Relaxed crystal structures

CaNiGeH (P4/nmm), relaxed in PBE:
{"group": "P4/nmm", "origin": 2, "cell": {"a": 3.986, "c": 7.783}, "sites": [["Ca", "2c", 0.25, 0.25, 0.3494], ["Ni", "2a", 0.75, 0.25, 0], ["Ge", "2c", 0.25, 0.25, 0.839], ["H", "2b", 0.75, 0.25, 0.5]]}

LiZrNiAl (F-43m), relaxed in PBE:
{"group": "F-43m", "cell": {"a": 6.162}, "sites": [["Zr", "4a", 0, 0, 0], ["Al", "4b", 0.5, 0.5, 0.5], ["Ni", "4c", 0.25, 0.25, 0.25], ["Li", "4d", 0.75, 0.75, 0.75]]}

YNi2Al3 (P6/mmm), no spin, relaxed in PBE:
{"group": "P6/mmm", "cell": {"a": 5.262, "c": 3.999}, "sites": [["Y", "1a", 0, 0, 0], ["Ni", "2c", "1/3", "2/3", 0], ["Al", "3g", 0.5, 0, 0.5]]}

HfNiSi (Pnma), relaxed in PBE:
{"group": "Pnma", "cell": {"a": 6.431, "b": 3.793, "c": 7.241}, "sites": [["Hf", "4c", 0.0177, 0.25, 0.6847], ["Ni", "4c", 0.1406, 0.25, 0.0617], ["Si", "4c", 0.7719, 0.25, 0.1152]]}

Nb4NiSi (P4/mcc), relaxed in PBE:
{"group": "P4/mcc", "cell": {"a": 6.233, "c": 4.974}, "sites": [["Nb", "8m", 0.1553, 0.6627, 0], ["Ni", "2a", 0, 0, 0.25], ["Si", "2c", 0.5, 0.5, 0.25]]}

HfNiZn (P-62m), relaxed in PBE:
{"group": "P-62m", "cell": {"a": 6.863, "c": 3.407}, "sites": [["Hf", "3g", 0.5954, 0, 0.5], ["Zn", "3f", 0.2594, 0, 0], ["Ni", "2c", "1/3", "2/3", 0], ["Ni", "1b", 0, 0, 0.5]]}

ZrNiZn (P-62m), relaxed in PBE:
{"group": "P-62m", "cell": {"a": 6.897, "c": 3.439}, "sites": [["Zr", "3g", 0.5955, 0, 0.5], ["Zn", "3f", 0.2586, 0, 0], ["Ni", "2c", "1/3", "2/3", 0], ["Ni", "1b", 0, 0, 0.5]]}

HfNiAl (P-62m), no spin, relaxed in PBE:
{"group": "P-62m", "cell": {"a": 6.88, "c": 3.46}, "sites": [["Hf", "3f", 0.4074, 0, 0], ["Ni", "1a", 0, 0, 0], ["Ni", "2d", "1/3", "2/3", 0.5], ["Al", "3g", 0.7492, 0, 0.5]]}
